Relaxed structures from a DFT study of these cases:
- Sn on Ga's site near the interface of amorphous Al2O3 on amorphous InGa3Zn2O8
- Sn on Ga's site with added H near the interface of amorphous Al2O3 on amorphous InGa3Zn2O8

They can include metastable forms and reference structures, such as a clean host or a free molecule. Learned potentials proposed many of the starting structures, and made any amorphous part.

A periodic cell (Al52Ga29In10O158SnZn20, charge -1), relaxed in r2SCAN:
270
Lattice="11 0 0 0 11 0 0 0 25.3497" pbc="T T T"
Ga 8.379 3.891 0.23
O 7.88 9.367 0.228
O 0.3 9.901 0.276
In 2.523 3.89 0.427
Zn 7.585 0.328 0.705
Zn 3.631 0.669 0.677
O 5.647 7.18 0.77
Ga 9.598 9.079 0.925
Ga 5.553 5.221 0.958
Ga 3.426 7.324 1.006
O 5.797 3.176 1.206
O 8.955 5.448 1.166
O 3.694 5.458 1.151
In 10.983 6.179 1.248
O 1.513 7.718 1.198
O 8.982 2.803 1.616
O 3.002 2.281 1.67
Zn 10.925 2.86 1.689
O 3.296 10.095 1.717
O 0.367 0.979 1.763
Zn 1.444 9.707 1.902
O 8.992 10.546 2.13
O 6.278 0.33 2.157
O 0.792 4.45 2.314
O 9.865 7.783 2.321
Ga 6.031 2.069 2.614
O 6.005 5.475 2.802
Zn 8.306 6.369 2.785
O 3.921 7.804 2.77
O 7.267 7.968 3.122
Ga 10.29 0.368 3.162
Zn 8.693 3.62 3.301
Ga 5.619 7.263 3.294
Ga 2.813 1.988 3.448
Ga 3.837 9.84 3.443
In 7.286 9.99 3.452
O 0.374 9.816 3.596
O 7.267 2.4 3.948
O 4.641 2.5 3.862
Zn 4.771 4.538 3.903
O 0.95 6.703 3.861
Ga 10.708 8.055 3.955
O 2.836 0.319 4.116
Ga 1.263 4.794 4.069
O 9.987 1.843 4.281
O 8.705 5.194 4.316
Zn 2.798 7.116 4.328
O 5.415 9.757 4.369
O 1.744 2.928 4.561
O 3.102 5.188 4.658
O 8.655 10.649 4.917
O 2.952 8.899 5.024
O 5.143 7.201 5.128
Zn 1.596 10.32 5.144
Ga 8.287 1.477 5.232
Ga 5.474 2.399 5.57
O 5.885 4.215 5.617
O 9.996 7.953 5.613
O 0.503 4.675 5.806
Zn 10.672 2.893 5.865
Ga 4.641 8.842 5.955
O 6.638 1.102 6.145
In 7.783 4.95 6.225
Zn 4.776 5.838 6.373
O 8.737 2.825 6.508
In 2.417 3.821 6.522
Zn 10.718 6.294 6.587
O 4.021 2.401 6.722
In 9.074 9.517 6.679
O 0.497 10.25 6.67
O 4.512 10.443 6.957
O 7.031 9.111 7.148
O 0.924 2.427 7.418
O 1.328 7.02 7.426
O 9.174 5.688 7.494
Ga 6.284 10.767 7.459
O 6.284 5.992 7.619
O 3.62 5.065 7.705
O 4.186 8.03 7.75
Zn 1.432 0.54 7.769
Ga 0.807 8.695 7.757
O 8.771 0.19 8.08
Ga 4.404 1.895 8.443
O 10.061 8.76 8.438
In 7.998 2.19 8.493
Ga 3.808 9.774 8.62
O 6.09 1.17 8.72
Zn 2.875 6.68 8.678
In 6.147 7.791 8.753
O 3.103 0.714 8.871
Ga 5.406 4.81 8.91
O 1.977 9.522 8.86
O 7.089 3.986 9.049
Ga 0.34 2.723 9.193
Zn 8.741 5.098 9.27
O 9.618 3.191 9.518
O 5.488 9.726 9.5
O 0.216 0.847 9.647
O 4.457 3.286 9.635
O 1.602 3.939 9.766
Ga 9.552 10.916 9.775
O 4.779 6.281 9.912
Ga 9.447 7.885 9.936
O 7.719 7.301 10.005
Zn 1.866 0.032 10.358
O 10.017 6.205 10.372
Zn 6.239 0.204 10.598
O 8.184 0.977 10.564
O 2.052 6.926 10.553
Ga 3.048 3.31 10.809
O 9.824 9.467 10.949
In 0.737 5.392 11.128
O 2.984 9.798 11.271
O 2.404 1.721 11.478
In 9.154 2.528 11.684
Ga 4.441 6.217 11.743
Zn 7.864 6.23 11.794
Ga 2.218 8.266 11.838
O 5.276 1.055 12.038
O 0.017 3.505 11.963
O 3.466 4.6 12.058
O 8.282 4.387 12.163
Zn 3.673 0.156 12.486
O 6.066 6.438 12.491
O 10.336 1.041 12.796
Ga 1.093 1.56 12.814
Ga 9.88 9.108 12.818
O 3.532 7.447 12.893
O 8.483 7.889 12.868
O 0.666 8.338 12.957
Sn 6.449 8.612 12.974
O 0.636 5.651 13.244
O 2.001 0.079 13.504
Ga 6.296 1.568 13.51
O 8.143 2.1 13.701
O 6.058 3.473 13.657
Al 0.087 4.059 13.674
Zn 4.264 4.075 13.74
Al 7.829 4.014 13.842
O 6.782 10.667 13.905
O 1.319 2.861 14.067
Al 0.745 7.065 14.232
O 9.75 10.04 14.401
Ga 9.476 0.949 14.609
O 9.6 4.06 14.604
Al 3.802 7.509 14.737
O 7.543 5.564 14.79
O 4.257 5.712 14.952
O 5.781 7.7 15.008
O 3.399 9.306 15.056
Al 2.052 10.501 15.142
O 2.147 6.81 15.214
O 5.588 1.47 15.342
O 10.376 7.314 15.273
O 3.328 3.461 15.512
Al 5.927 5.869 15.547
Al 6.595 0.037 15.586
Al 8.812 6.52 15.68
Al 1.519 2.542 15.843
O 10.609 1.931 15.907
Al 2.623 5.157 15.851
Al 9.992 9.03 15.895
O 2.355 0.982 16.045
O 0.717 9.694 16.043
O 8.258 0.36 16.101
O 0.912 4.313 16.12
O 8.343 8.248 16.075
Al 4.832 2.799 16.24
Al 9.929 3.62 16.383
O 5.859 4.226 16.491
O 5.783 9.833 16.521
Al 6.658 8.259 16.669
Al 4.12 9.369 16.691
O 9.096 5.243 16.922
O 8.192 2.938 16.953
O 4.152 7.672 17.016
O 6.786 6.443 17.123
Al 7.409 4.501 17.314
Al 8.139 1.314 17.576
O 2.743 5.351 17.603
O 2.993 10.223 17.633
O 4.379 2.052 17.738
O 1.659 2.563 17.814
Al 1.224 9.656 17.776
Al 2.793 1.055 17.929
O 10.424 3.504 18.22
Al 1.288 4.389 18.208
Al 2.991 7.015 18.15
O 1.523 7.99 18.227
O 10.319 9.162 18.155
O 6.647 0.679 18.313
O 6.965 8.6 18.418
O 1.021 0.235 18.609
O 9.492 0.895 18.613
Al 0.065 1.855 18.579
O 0.238 5.781 18.58
Al 9.582 5.104 18.938
Al 7.368 6.902 18.887
Al 10.869 7.481 18.953
O 7.617 4.837 19.051
O 9.109 6.914 19.092
Al 5.24 1.609 19.236
Al 6.503 10.112 19.347
Al 9.578 10.278 19.379
O 3.518 0.941 19.695
O 4.875 9.387 19.693
O 3.578 6.851 19.791
O 1.984 4.288 20.031
O 6.088 2.967 20.133
O 6.09 6.498 20.068
O 8.066 10.074 20.235
O 0.601 1.913 20.292
Al 1.107 0.168 20.498
Al 6.28 4.757 20.493
O 5.867 0.519 20.626
O 2.22 9.75 20.603
O 9.889 4.734 20.669
O 0.305 7.525 20.679
Al 5.032 7.858 20.66
Al 3.89 10.482 20.691
Al 3.045 5.516 20.788
O 10.555 10.348 20.809
Al 1.436 3.086 21.225
O 4.483 4.646 21.381
Al 6.686 1.882 21.478
Al 0.156 5.852 21.517
Al 1.847 8.158 21.537
O 6.358 8.569 21.696
O 1.916 6.26 21.923
O 3.707 8.216 21.908
Al 7.717 9.572 21.903
O 8.366 2.363 21.985
O 7.299 4.91 22.024
Al 8.992 4.247 22.146
O 1.141 0.397 22.301
O 2.803 2.481 22.25
O 0.519 3.999 22.393
O 4.041 10.95 22.491
Al 10.747 10.182 22.61
Al 4.24 3.439 22.66
O 9.21 9.063 22.733
O 5.735 2.503 22.847
O 9.893 6.05 22.763
O 7.224 0.09 22.883
O 0.929 8.825 23.048
Al 2.608 0.855 23.052
Al 8.545 1.353 23.461
Al 6.675 5.771 23.451
O 5.098 6.388 23.485
Al 4.312 7.913 23.503
Al 5.495 10.795 23.536
Al 9.342 7.479 23.553
O 10.053 0.486 23.887
O 9.343 3.8 23.949
Al 0.109 3.985 24.069
O 7.679 7.105 24.065
O 5.461 9.147 24.195
O 4.118 3.503 24.426
O 2.184 0.582 24.708
O 2.973 8.009 24.65
Al 5.778 2.612 24.762
O 6.709 4.571 24.83
Al 1.145 8.384 24.788
O 5.195 0.88 24.893
O 7.61 1.927 24.867
O 0.99 5.18 25.001
O 10.355 7.702 24.997
O 0.571 2.61 25.089
Al 6.668 8.187 25.087
Al 0.469 0.76 25.232

A periodic cell (Al52Ga29In10O158SnZn20, net moment 1 μB), relaxed in r2SCAN:
270
Lattice="11 0 0 0 11 0 0 0 25.3497" pbc="T T T"
Ga 8.37 3.907 0.23
O 7.873 9.382 0.222
O 0.288 9.911 0.279
In 2.516 3.905 0.433
Zn 7.574 0.337 0.711
Zn 3.615 0.679 0.676
O 5.625 7.197 0.748
Ga 9.59 9.092 0.923
Ga 5.545 5.235 0.956
Ga 3.433 7.342 0.998
O 5.794 3.191 1.205
O 3.687 5.472 1.153
O 8.953 5.463 1.161
In 10.983 6.193 1.243
O 1.514 7.731 1.192
O 8.975 2.82 1.615
O 2.994 2.29 1.669
Zn 10.919 2.871 1.69
O 3.292 10.105 1.719
O 0.362 0.991 1.762
Zn 1.441 9.71 1.9
O 8.984 10.556 2.134
O 6.272 0.346 2.168
O 0.79 4.462 2.31
O 9.863 7.796 2.32
Ga 6.031 2.088 2.614
O 6.006 5.497 2.796
Zn 8.303 6.394 2.773
O 3.923 7.819 2.771
O 7.261 7.989 3.112
Ga 10.288 0.378 3.157
Zn 8.681 3.66 3.286
Ga 5.618 7.28 3.305
Ga 2.814 2.002 3.448
Ga 3.842 9.856 3.443
In 7.283 10.007 3.462
O 0.373 9.828 3.596
O 7.267 2.434 3.947
O 4.639 2.528 3.858
Zn 4.769 4.565 3.897
O 0.945 6.714 3.859
Ga 10.706 8.068 3.954
O 2.847 0.335 4.123
Ga 1.26 4.808 4.065
O 9.996 1.853 4.279
O 8.711 5.226 4.312
Zn 2.793 7.129 4.314
O 5.412 9.768 4.384
O 1.743 2.941 4.564
O 3.1 5.202 4.662
O 8.652 10.669 4.928
O 2.945 8.906 5.028
O 5.149 7.214 5.139
Zn 1.595 10.334 5.132
Ga 8.301 1.508 5.219
Ga 5.481 2.435 5.558
O 5.891 4.248 5.617
O 10.021 7.98 5.626
O 0.51 4.692 5.809
Zn 10.69 2.905 5.853
Ga 4.621 8.846 5.959
O 6.645 1.136 6.127
In 7.796 4.976 6.217
Zn 4.788 5.856 6.389
O 8.748 2.852 6.506
In 2.431 3.846 6.51
Zn 10.733 6.313 6.584
O 4.03 2.416 6.717
In 9.103 9.548 6.687
O 0.53 10.267 6.685
O 4.524 10.44 6.977
O 7.065 9.144 7.185
O 0.941 2.447 7.421
Ga 6.298 10.796 7.4
O 9.181 5.724 7.495
O 1.334 7.022 7.46
O 6.301 6.004 7.634
Zn 1.47 0.57 7.746
O 3.634 5.071 7.721
O 4.201 8.033 7.761
Ga 0.835 8.71 7.762
O 8.815 0.227 8.08
Ga 4.411 1.901 8.433
In 8.014 2.203 8.486
O 10.09 8.791 8.452
Ga 3.834 9.769 8.647
O 6.098 1.162 8.703
Zn 2.88 6.682 8.699
In 6.162 7.811 8.755
O 3.113 0.715 8.866
Ga 5.417 4.815 8.912
O 2.006 9.498 8.891
O 7.103 3.991 9.062
Ga 0.354 2.726 9.189
Zn 8.772 5.088 9.248
O 9.638 3.206 9.534
O 4.47 3.281 9.641
O 5.472 9.702 9.591
O 0.23 0.86 9.671
O 1.591 3.947 9.806
Ga 9.566 10.934 9.782
O 4.798 6.286 9.921
Ga 9.469 7.901 9.927
O 7.731 7.362 10.026
Zn 1.876 0.013 10.341
O 10 6.214 10.412
Zn 6.258 0.24 10.559
O 8.188 0.997 10.563
O 2.09 6.891 10.621
Ga 3.055 3.318 10.807
O 9.824 9.48 10.963
In 0.713 5.372 11.183
O 2.989 9.796 11.291
O 2.423 1.717 11.469
In 9.164 2.556 11.691
Zn 7.892 6.233 11.722
Ga 4.396 6.268 11.729
Ga 2.211 8.276 11.866
O 5.293 1.025 12.054
O 0.01 3.504 12.064
O 8.223 4.395 12.149
O 3.493 4.615 12.054
O 6.074 6.568 12.437
Zn 3.643 0.184 12.485
O 10.3 1.009 12.788
Ga 1.058 1.55 12.762
Ga 9.894 9.155 12.825
O 3.548 7.482 12.93
O 8.495 7.897 12.896
O 0.649 8.342 12.973
Sn 6.535 8.483 13.197
O 0.637 5.653 13.278
O 1.963 0.058 13.483
Ga 6.246 1.676 13.472
O 8.082 2.069 13.674
O 6.026 3.544 13.68
Al 7.823 4.041 13.839
Al 0.164 4.061 13.841
Zn 4.197 4.09 13.754
O 6.726 10.438 13.876
O 1.385 2.782 14.032
Al 0.718 7.075 14.252
O 9.73 10.035 14.431
Ga 9.469 0.945 14.597
O 9.549 4.021 14.592
O 7.52 5.593 14.782
Al 3.761 7.512 14.786
O 4.239 5.72 14.972
O 5.787 7.686 15.03
O 3.406 9.318 15.067
Al 2.042 10.497 15.123
O 2.121 6.825 15.232
O 5.565 1.423 15.255
O 10.356 7.31 15.304
O 3.327 3.457 15.513
Al 6.557 10.976 15.525
Al 5.907 5.835 15.584
Al 8.794 6.519 15.699
Al 1.529 2.524 15.808
O 0.857 4.316 15.847
Al 2.569 5.15 15.828
O 10.596 1.923 15.889
Al 9.988 9.025 15.937
O 8.194 0.374 16.044
O 2.356 0.967 16.042
O 0.722 9.683 16.033
O 8.317 8.247 16.082
Al 4.831 2.767 16.208
Al 9.888 3.601 16.371
O 5.86 4.192 16.491
O 5.775 9.814 16.538
Al 6.656 8.249 16.723
Al 4.107 9.366 16.714
O 9.07 5.228 16.921
O 8.178 2.92 16.965
O 4.112 7.653 16.984
O 6.755 6.429 17.142
Al 7.395 4.476 17.342
Al 8.102 1.284 17.554
O 2.663 5.327 17.579
O 2.983 10.217 17.65
O 4.388 2.016 17.703
O 1.652 2.601 17.762
Al 1.222 9.658 17.765
Al 2.785 1.053 17.915
Al 2.953 6.994 18.134
O 10.295 9.165 18.117
O 10.437 3.514 18.189
O 1.5 7.989 18.22
O 6.633 0.66 18.32
Al 1.3 4.37 18.338
Al 0.049 1.849 18.541
O 6.956 8.579 18.456
O 1.014 0.251 18.578
O 9.482 0.885 18.564
O 0.235 5.771 18.593
Al 9.573 5.101 18.941
Al 7.356 6.877 18.921
Al 10.858 7.478 18.951
O 7.611 4.833 19.067
O 9.103 6.908 19.077
Al 5.23 1.6 19.229
Al 6.484 10.101 19.377
Al 9.567 10.283 19.362
O 3.496 0.959 19.683
O 4.838 9.384 19.661
O 3.562 6.825 19.764
O 6.077 2.951 20.134
O 1.995 4.273 20.064
O 6.067 6.48 20.082
O 8.065 10.105 20.231
O 0.597 1.932 20.252
Al 1.103 0.183 20.479
Al 6.254 4.74 20.518
O 5.829 0.502 20.623
Al 5.014 7.86 20.64
O 2.209 9.762 20.591
O 9.885 4.732 20.667
O 0.288 7.534 20.675
Al 3.883 10.495 20.68
Al 3.046 5.526 20.816
O 10.555 10.355 20.783
Al 1.419 3.066 21.251
O 4.474 4.637 21.39
Al 6.676 1.855 21.487
Al 0.139 5.861 21.527
Al 1.83 8.175 21.534
O 6.352 8.602 21.635
O 1.897 6.271 21.923
O 3.694 8.209 21.887
Al 7.713 9.591 21.896
O 8.356 2.368 21.977
O 7.289 4.908 22.029
Al 8.979 4.242 22.145
O 1.123 0.429 22.277
O 2.794 2.479 22.261
O 0.504 4.001 22.396
O 4.023 10.949 22.485
Al 10.736 10.202 22.596
Al 4.232 3.433 22.671
O 9.203 9.077 22.721
O 5.723 2.495 22.848
O 9.874 6.058 22.761
O 7.208 0.117 22.86
O 0.922 8.851 23.04
Al 2.593 0.851 23.051
Al 8.542 1.376 23.464
Al 6.667 5.781 23.45
O 5.091 6.399 23.455
Al 9.332 7.493 23.55
Al 4.301 7.921 23.49
Al 5.48 10.811 23.531
O 10.046 0.497 23.878
O 9.332 3.793 23.947
Al 0.098 3.987 24.074
O 7.666 7.125 24.052
O 5.463 9.155 24.162
O 4.114 3.511 24.433
O 2.966 8.025 24.639
O 2.168 0.574 24.703
Al 5.77 2.615 24.769
O 6.702 4.589 24.83
Al 1.139 8.402 24.783
O 5.183 0.884 24.896
O 7.598 1.933 24.869
O 0.981 5.187 24.997
O 10.35 7.715 24.989
O 0.566 2.614 25.089
Al 6.659 8.204 25.079
Al 0.459 0.767 25.235

A periodic cell (Al52Ga29In10O158SnZn20, charge +1), relaxed in r2SCAN:
270
Lattice="11 0 0 0 11 0 0 0 25.3497" pbc="T T T"
Ga 8.356 3.894 0.227
O 7.861 9.376 0.219
O 0.275 9.896 0.275
In 2.508 3.899 0.434
Zn 7.557 0.327 0.714
Zn 3.594 0.674 0.678
O 5.601 7.19 0.725
Ga 9.579 9.086 0.92
Ga 5.536 5.229 0.96
Ga 3.429 7.336 1.004
O 5.786 3.189 1.207
O 3.678 5.464 1.162
O 8.941 5.452 1.155
In 10.974 6.182 1.242
O 1.506 7.719 1.194
O 8.971 2.812 1.611
O 2.985 2.285 1.673
Zn 10.919 2.859 1.69
O 3.291 10.093 1.718
O 0.357 0.978 1.755
Zn 1.438 9.703 1.89
O 8.977 10.548 2.133
O 6.269 0.353 2.185
O 0.779 4.455 2.32
O 9.857 7.791 2.318
Ga 6.034 2.097 2.621
O 6.005 5.506 2.798
Zn 8.293 6.406 2.754
O 3.922 7.814 2.782
Ga 10.283 0.374 3.15
O 7.25 7.997 3.102
Zn 8.683 3.687 3.261
Ga 5.614 7.283 3.326
Ga 3.85 9.857 3.44
Ga 2.819 2.009 3.454
In 7.282 10.011 3.468
O 0.375 9.829 3.59
O 4.642 2.548 3.865
O 7.27 2.466 3.949
Zn 4.764 4.582 3.901
O 0.94 6.712 3.872
Ga 10.705 8.071 3.945
O 2.869 0.34 4.123
Ga 1.258 4.808 4.069
O 10.012 1.855 4.271
O 8.728 5.248 4.295
Zn 2.784 7.133 4.321
O 5.413 9.767 4.397
O 1.749 2.942 4.579
O 3.1 5.208 4.681
O 8.653 10.688 4.925
O 2.943 8.908 5.038
Zn 1.598 10.345 5.109
Ga 8.318 1.534 5.201
O 5.158 7.219 5.162
Ga 5.496 2.465 5.555
O 5.902 4.276 5.625
O 10.046 8.014 5.629
Zn 10.73 2.896 5.84
O 0.524 4.699 5.823
Ga 4.61 8.848 5.965
O 6.663 1.166 6.122
In 7.82 4.996 6.191
Zn 4.812 5.868 6.421
O 8.773 2.877 6.493
In 2.457 3.879 6.516
Zn 10.759 6.34 6.559
O 4.054 2.44 6.733
In 9.13 9.581 6.682
O 0.578 10.31 6.69
O 4.53 10.439 6.99
O 7.098 9.178 7.204
O 0.983 2.465 7.433
Ga 6.304 10.817 7.364
O 9.194 5.774 7.469
O 1.347 7.052 7.454
Zn 1.558 0.6 7.722
O 6.333 6.014 7.66
Ga 0.876 8.75 7.746
O 3.653 5.096 7.763
O 4.224 8.034 7.792
O 8.89 0.266 8.066
Ga 4.449 1.921 8.444
In 8.045 2.207 8.458
O 10.135 8.848 8.453
O 6.131 1.163 8.697
Zn 2.872 6.704 8.702
Ga 3.87 9.774 8.674
In 6.2 7.838 8.759
O 3.155 0.736 8.89
Ga 5.468 4.83 8.937
O 2.042 9.511 8.903
O 7.15 3.99 9.082
Ga 0.399 2.729 9.196
Zn 8.84 5.062 9.185
O 9.677 3.208 9.529
O 5.489 9.703 9.634
O 0.276 0.887 9.721
O 4.519 3.296 9.66
O 1.611 3.963 9.847
Ga 9.627 10.945 9.762
Ga 9.538 7.925 9.907
O 4.914 6.294 9.989
O 7.786 7.468 10.024
Zn 1.913 0.013 10.347
O 10.007 6.213 10.395
Zn 6.309 0.241 10.547
O 8.228 0.985 10.558
O 2.071 6.91 10.617
Ga 3.099 3.353 10.816
O 9.924 9.498 10.96
In 0.715 5.384 11.205
O 3.02 9.798 11.314
O 2.474 1.752 11.501
Zn 7.965 6.238 11.579
In 9.167 2.564 11.666
Ga 4.527 6.317 11.779
Ga 2.259 8.265 11.877
O 5.351 1.005 12.073
O 10.993 3.512 12.093
O 8.207 4.422 12.126
O 3.583 4.658 12.053
O 6.216 6.817 12.418
Zn 3.668 0.199 12.489
O 10.305 0.993 12.799
Ga 1.068 1.565 12.752
Ga 10.038 9.223 12.805
O 3.591 7.46 12.944
O 8.754 7.817 12.872
O 0.73 8.364 13.038
O 0.603 5.671 13.305
Ga 6.208 1.859 13.415
O 1.97 0.067 13.474
O 8.054 2.094 13.63
O 6.006 3.671 13.7
Sn 6.983 8.167 13.676
Zn 4.1 4.087 13.781
Al 7.832 4.104 13.818
O 6.639 10.081 13.819
Al 0.153 4.07 13.872
O 1.385 2.79 14.032
Al 0.692 7.081 14.305
O 9.699 10.011 14.436
Ga 9.457 0.937 14.576
O 9.517 4.051 14.611
O 7.49 5.673 14.755
Al 3.74 7.488 14.782
O 4.205 5.686 15.016
O 5.544 1.363 15.134
O 5.704 7.59 15.128
O 3.391 9.284 15.084
Al 2.038 10.477 15.104
O 2.109 6.813 15.259
O 10.34 7.295 15.404
Al 6.506 10.872 15.384
O 3.322 3.42 15.524
Al 5.866 5.749 15.657
Al 1.516 2.503 15.806
O 0.846 4.3 15.842
Al 8.793 6.46 15.756
O 8.115 0.349 15.95
O 10.567 1.91 15.855
Al 2.546 5.131 15.856
O 8.168 8.207 15.91
O 2.341 0.945 16.033
Al 9.97 9.023 15.971
O 0.713 9.667 16.007
Al 4.822 2.686 16.18
Al 9.845 3.55 16.386
O 5.864 4.111 16.495
O 5.758 9.788 16.519
Al 4.088 9.351 16.731
Al 6.554 8.185 16.794
O 9.021 5.162 16.942
O 8.152 2.854 16.97
O 4.136 7.648 17.061
O 6.736 6.363 17.185
Al 7.37 4.389 17.407
Al 8.051 1.2 17.509
O 2.655 5.306 17.6
O 2.954 10.198 17.647
O 4.392 1.94 17.673
Al 1.21 9.636 17.738
O 1.633 2.573 17.756
Al 2.767 1.024 17.914
O 10.221 9.126 18.024
O 10.408 3.468 18.189
Al 2.935 6.978 18.162
O 1.467 7.968 18.206
O 6.614 0.6 18.33
Al 1.294 4.335 18.356
O 9.459 0.827 18.497
Al 0.018 1.808 18.541
O 6.963 8.533 18.474
O 0.979 0.214 18.564
O 0.214 5.725 18.567
Al 10.847 7.426 18.94
Al 9.564 5.052 18.961
Al 7.343 6.822 18.962
O 7.604 4.784 19.108
O 9.092 6.867 19.059
Al 5.217 1.549 19.226
Al 9.548 10.248 19.333
Al 6.466 10.054 19.415
O 4.808 9.345 19.637
O 3.474 0.931 19.672
O 3.526 6.798 19.791
O 6.053 2.904 20.132
O 1.971 4.245 20.076
O 6.032 6.432 20.09
O 0.574 1.898 20.244
O 8.063 10.098 20.229
Al 1.089 0.145 20.467
Al 6.215 4.692 20.55
O 5.796 0.454 20.626
Al 4.988 7.83 20.641
O 2.196 9.732 20.579
O 9.88 4.702 20.677
O 0.283 7.487 20.659
O 10.549 10.301 20.749
Al 3.87 10.462 20.68
Al 3.023 5.493 20.841
Al 1.393 3.028 21.257
O 4.451 4.593 21.394
Al 6.66 1.805 21.495
Al 1.819 8.149 21.534
Al 0.132 5.828 21.55
O 6.355 8.596 21.57
O 1.885 6.252 21.946
O 3.684 8.207 21.888
Al 7.705 9.581 21.895
O 8.339 2.349 21.969
O 7.269 4.882 22.036
Al 8.954 4.213 22.148
O 1.099 0.4 22.262
O 2.77 2.445 22.26
O 0.498 3.983 22.401
O 4.003 10.928 22.484
Al 10.718 10.176 22.584
Al 4.21 3.389 22.677
O 9.19 9.059 22.716
O 7.19 0.113 22.843
O 5.704 2.458 22.847
O 9.854 6.035 22.766
Al 2.567 0.817 23.046
O 0.905 8.826 23.032
O 5.076 6.388 23.418
Al 8.536 1.373 23.467
Al 6.65 5.769 23.452
Al 4.285 7.908 23.492
Al 5.46 10.807 23.532
Al 9.319 7.475 23.553
O 10.033 0.48 23.868
O 9.319 3.76 23.942
O 7.649 7.117 24.044
Al 0.085 3.966 24.079
O 5.464 9.141 24.134
O 4.1 3.49 24.434
O 2.956 8.017 24.641
O 2.151 0.549 24.699
Al 5.756 2.599 24.775
O 6.689 4.58 24.829
Al 1.127 8.387 24.781
O 5.172 0.867 24.907
O 7.582 1.92 24.869
O 0.966 5.17 24.999
O 10.339 7.701 24.988
O 0.558 2.596 25.088
Al 6.648 8.199 25.074
Al 0.443 0.751 25.232
